Relaxed structures: In0.9375Al0.0625As0.875Sb0.125/In0.3125Al0.375Ga0.3125As0.6875Sb0.3125 on GaSb(001)

Each layer is strained to the substrate's lattice, and an alloy is one quasirandom cell.

Bulk In0.3125Al0.375Ga0.3125As0.6875Sb0.3125, strained in its (001) plane (In0.3125Al0.375Ga0.3125As0.6875Sb0.3125), relaxed in r2SCAN+rVV10:
{"group": "Pm", "cell": {"a": 8.639, "b": 8.639, "c": 11.511, "beta": 90.0}, "sites": [["Al", "1b", 0.0099, 0.5, 0.0763], ["Al", "1b", 0.9857, 0.5, 0.5647], ["Al", "2c", 0.7524, 0.2625, 0.3052], ["Al", "2c", 0.7644, 0.2364, 0.8128], ["As", "1a", 0.2325, 0, 0.427], ["As", "1a", 0.259, 0, 0.9498], ["As", "1a", 0.744, 0, 0.9365], ["As", "1b", 0.2345, 0.5, 0.9506], ["As", "1b", 0.7531, 0.5, 0.43], ["As", "2c", 0.0005, 0.261, 0.193], ["As", "2c", 0.4993, 0.2381, 0.194], ["As", "2c", 0.991, 0.2458, 0.6801], ["Ga", "1a", 0.0053, 0, 0.5605], ["Ga", "1a", 0.5047, 0, 0.0665], ["Ga", "1b", 0.5155, 0.5, 0.5516], ["Ga", "2c", 0.2462, 0.2409, 0.3086], ["In", "1a", 0.4883, 0, 0.5486], ["In", "1a", 0.9966, 0, 0.0698], ["In", "1b", 0.4928, 0.5, 0.0702], ["In", "2c", 0.2371, 0.2517, 0.8191], ["Sb", "1a", 0.7626, 0, 0.4233], ["Sb", "1b", 0.2502, 0.5, 0.4361], ["Sb", "1b", 0.7665, 0.5, 0.9365], ["Sb", "2c", 0.5085, 0.259, 0.6881]]}

A superlattice of the two layers (10 Al, 39 As, 8 Ga, 30 In and 9 Sb atoms), relaxed in r2SCAN:
96
Lattice="8.6394 0 0 0 8.6394 0 0 0 35.6284" pbc="T T T"
In 4.305 8.57 0.694
In 0.013 0.085 0.769
In 0.001 4.263 0.823
In 4.318 4.414 0.802
As 6.459 0.005 2.224
As 2.178 0.005 2.276
As 2.176 4.334 2.349
As 6.464 4.334 2.342
In 2.202 2.142 3.834
In 6.437 2.117 3.794
In 6.472 6.541 3.814
In 2.166 6.515 3.854
As 8.621 2.14 5.287
As 8.62 6.512 5.335
As 4.339 2.038 5.387
As 4.338 6.607 5.398
Al 4.329 0.02 6.842
In 4.397 4.307 6.759
In 8.544 4.314 6.788
In 8.638 0.018 6.874
As 2.284 0.036 8.279
As 6.363 0.025 8.282
Sb 2.168 4.305 8.392
As 6.453 4.295 8.381
In 6.375 6.508 9.822
In 6.453 2.126 9.918
In 2.285 6.614 9.915
In 2.184 2.044 10.007
As 4.343 2.117 11.52
As 8.617 2.113 11.475
As 4.355 6.508 11.52
Sb 8.624 6.509 11.459
In 4.32 4.306 13.002
In 8.614 0.072 13.132
In 0.003 4.229 13.063
In 4.349 8.637 13.099
As 2.157 0.005 14.609
As 2.184 4.294 14.562
As 6.458 4.295 14.565
As 6.485 0.006 14.663
In 2.159 2.166 16.13
In 6.481 2.181 16.15
In 6.476 6.439 16.122
In 2.164 6.452 16.103
As 4.314 2.066 17.642
As 0.005 6.339 17.639
As 0.005 2.265 17.679
As 4.315 6.542 17.657
Al 4.318 0.007 19.002
In 0.001 8.603 19.034
Ga 0.004 4.321 19.1
In 4.315 4.28 19.085
As 2.281 8.623 20.422
As 6.358 8.623 20.419
As 2.07 4.296 20.531
As 6.569 4.296 20.522
Ga 2.108 2.092 21.804
Ga 6.531 2.093 21.801
Al 2.272 6.503 21.768
Al 6.367 6.502 21.765
Sb 8.638 6.591 23.129
As 8.638 1.988 23.153
As 4.32 6.507 23.216
Sb 4.32 2.141 23.302
In -0.001 4.206 24.567
Ga 4.319 4.449 24.619
Ga -0.001 0.042 24.719
Al 4.319 8.506 24.777
As 2.125 8.563 26.102
As 6.513 8.563 26.102
Sb 2.236 4.393 26.195
Sb 6.403 4.393 26.195
Al 2.046 6.612 27.633
Al 6.592 6.612 27.632
In 2.182 2.044 27.714
In 6.456 2.044 27.713
As 8.638 6.445 29.045
Sb 4.32 6.652 29.077
As 8.638 2.235 29.209
As 4.32 2.01 29.252
Ga 8.638 4.375 30.53
In 4.321 4.27 30.585
In 8.638 8.614 30.608
Al 4.32 0.089 30.744
As 2.048 4.341 31.987
As 6.591 4.342 31.995
As 2.222 0.015 32.082
As 6.416 0.015 32.086
Al 2.244 6.472 33.345
Ga 2.036 2.201 33.352
Ga 6.602 2.198 33.36
Al 6.395 6.475 33.352
Sb 4.315 2.22 34.728
As 4.316 6.445 34.727
As 0.004 2.185 34.795
Sb 0.004 6.484 34.773
